Relaxed structures: P63mc AlN(10-10) on P3121 Te(10-10)

7 cells of AlN(10-10) on 4 of Te(10-10), with [1-21-3] along [0001]; the film is strained by +1.6% and −3.1% in the plane and +0.6% along its normal. The learned potential PET-MAD placed the film on the substrate, for up to three pairs of terminations. DFT then relaxed up to 6 Å on each side of the interface, with the rest of the substrate held and the rest of the film rigid, and the same atoms of each slab alone.

The strained slab of P63mc AlN(10-10) alone (98 Al and 98 N atoms), relaxed in r2SCAN+rVV10:
196
Lattice="0 5.9503 0 -17.8663 0 0 0 0 30.24" pbc="T T F"
N -15.875 0.675 6.592
N -5.665 1.525 6.592
N -13.322 2.375 6.592
N -3.113 3.225 6.592
N -10.77 4.075 6.593
N -0.561 4.925 6.592
N -8.218 5.775 6.592
Al -4.781 0.021 6.804
Al -12.438 0.871 6.804
Al -2.229 1.721 6.804
Al -9.886 2.571 6.804
Al -17.543 3.421 6.804
Al -7.333 4.271 6.804
Al -14.99 5.121 6.804
Al -17.468 0.311 7.384
Al -7.258 1.162 7.384
Al -14.915 2.011 7.384
Al -4.706 2.861 7.384
Al -12.363 3.712 7.384
Al -2.154 4.562 7.384
Al -9.811 5.412 7.384
N -3.101 0.249 7.468
N -10.758 1.099 7.468
N -0.549 1.949 7.468
N -8.206 2.799 7.468
N -15.863 3.649 7.468
N -5.654 4.499 7.468
N -13.311 5.349 7.468
N -6.953 0.692 9.255
Al -3.445 0.773 9.298
N -14.609 1.542 9.255
Al -11.102 1.623 9.298
N -4.4 2.392 9.255
Al -0.893 2.473 9.298
N -12.057 3.242 9.255
Al -8.55 3.323 9.298
N -1.848 4.092 9.255
Al -16.207 4.173 9.298
N -9.505 4.942 9.255
Al -5.997 5.023 9.298
N -17.162 5.792 9.255
Al -13.655 5.873 9.298
N -12.052 0.264 10.175
Al -8.54 0.328 10.155
N -1.843 1.114 10.175
Al -16.196 1.177 10.155
N -9.5 1.964 10.174
Al -5.987 2.028 10.155
N -17.157 2.814 10.175
Al -13.644 2.878 10.155
N -6.948 3.665 10.174
Al -3.435 3.728 10.155
N -14.605 4.514 10.175
Al -11.092 4.578 10.155
N -4.395 5.364 10.175
Al -0.882 5.428 10.155
N -15.884 0.694 11.958
Al -12.372 0.763 11.964
N -5.675 1.544 11.958
Al -2.163 1.613 11.964
N -13.332 2.394 11.958
Al -9.82 2.463 11.964
N -3.123 3.244 11.958
Al -17.477 3.313 11.964
N -10.78 4.094 11.958
Al -7.267 4.163 11.964
N -0.571 4.944 11.958
Al -14.924 5.013 11.964
N -8.227 5.794 11.958
Al -4.715 5.863 11.964
Al -17.476 0.338 12.871
N -3.123 0.268 12.877
N -10.78 1.118 12.877
Al -7.267 1.188 12.871
Al -14.924 2.038 12.871
N -0.571 1.968 12.877
N -8.228 2.818 12.877
Al -4.714 2.888 12.871
N -15.885 3.668 12.877
Al -12.371 3.738 12.871
N -5.675 4.518 12.877
Al -2.162 4.588 12.871
N -13.332 5.368 12.877
Al -9.819 5.438 12.871
N -6.951 0.694 14.659
Al -3.439 0.763 14.665
N -14.608 1.544 14.659
Al -11.096 1.613 14.665
N -4.399 2.394 14.659
Al -0.886 2.463 14.665
N -12.056 3.244 14.659
Al -8.543 3.313 14.665
N -1.847 4.094 14.659
Al -16.2 4.163 14.665
N -9.504 4.944 14.659
Al -5.991 5.013 14.665
N -17.161 5.794 14.659
Al -13.648 5.863 14.665
N -12.056 0.268 15.578
Al -8.543 0.338 15.572
N -1.847 1.118 15.578
Al -16.2 1.188 15.572
N -9.504 1.968 15.578
Al -5.991 2.038 15.572
N -17.161 2.818 15.578
Al -13.648 2.888 15.572
N -6.951 3.668 15.578
Al -3.438 3.738 15.572
N -14.608 4.518 15.578
Al -11.095 4.588 15.572
N -4.399 5.368 15.578
Al -0.886 5.438 15.572
N -15.884 0.694 17.36
Al -12.372 0.763 17.367
N -5.675 1.544 17.36
Al -2.163 1.613 17.367
N -13.332 2.394 17.36
Al -9.82 2.463 17.367
N -3.123 3.244 17.36
Al -17.477 3.313 17.367
N -10.78 4.094 17.36
Al -7.267 4.163 17.367
N -0.571 4.944 17.36
Al -14.924 5.013 17.367
N -8.227 5.794 17.36
Al -4.715 5.863 17.367
Al -17.476 0.338 18.274
N -3.123 0.268 18.28
N -10.78 1.118 18.28
Al -7.267 1.188 18.274
Al -14.924 2.038 18.274
N -0.571 1.968 18.28
N -8.228 2.818 18.28
Al -4.714 2.888 18.274
N -15.885 3.668 18.28
Al -12.371 3.738 18.274
N -5.675 4.518 18.28
Al -2.162 4.588 18.274
N -13.332 5.368 18.28
Al -9.819 5.438 18.274
N -6.946 0.688 20.063
Al -3.432 0.753 20.074
N -14.603 1.538 20.063
Al -11.089 1.603 20.074
N -4.393 2.388 20.063
Al -0.88 2.453 20.074
N -12.05 3.238 20.063
Al -8.537 3.303 20.074
N -1.841 4.088 20.063
Al -16.194 4.153 20.074
N -9.498 4.938 20.063
Al -5.984 5.003 20.074
N -17.155 5.788 20.063
Al -13.641 5.853 20.074
Al -8.549 0.349 20.932
Al -16.206 1.199 20.932
Al -5.997 2.049 20.932
Al -13.654 2.9 20.932
Al -3.445 3.75 20.932
Al -11.102 4.6 20.932
Al -0.892 5.45 20.932
N -12.055 0.268 20.976
N -1.846 1.118 20.976
N -9.503 1.968 20.976
N -17.16 2.818 20.976
N -6.951 3.669 20.976
N -14.608 4.519 20.976
N -4.398 5.369 20.976
N -15.859 0.674 22.769
Al -12.358 0.738 22.843
N -5.65 1.524 22.769
Al -2.149 1.588 22.843
N -13.307 2.374 22.769
Al -9.806 2.439 22.843
N -3.098 3.225 22.769
Al -17.463 3.289 22.843
N -10.755 4.074 22.769
Al -7.253 4.139 22.843
N -0.545 4.925 22.769
Al -14.91 4.989 22.843
N -8.202 5.775 22.769
Al -4.701 5.839 22.843
Al -17.538 0.443 23.427
Al -7.329 1.293 23.427
Al -14.986 2.143 23.427
Al -4.777 2.994 23.427
Al -12.434 3.844 23.427
Al -2.225 4.694 23.427
Al -9.882 5.544 23.427
N -3.108 0.25 23.632
N -10.765 1.1 23.632
N -0.555 1.95 23.632
N -8.212 2.8 23.632
N -15.869 3.65 23.632
N -5.66 4.5 23.632
N -13.317 5.35 23.632
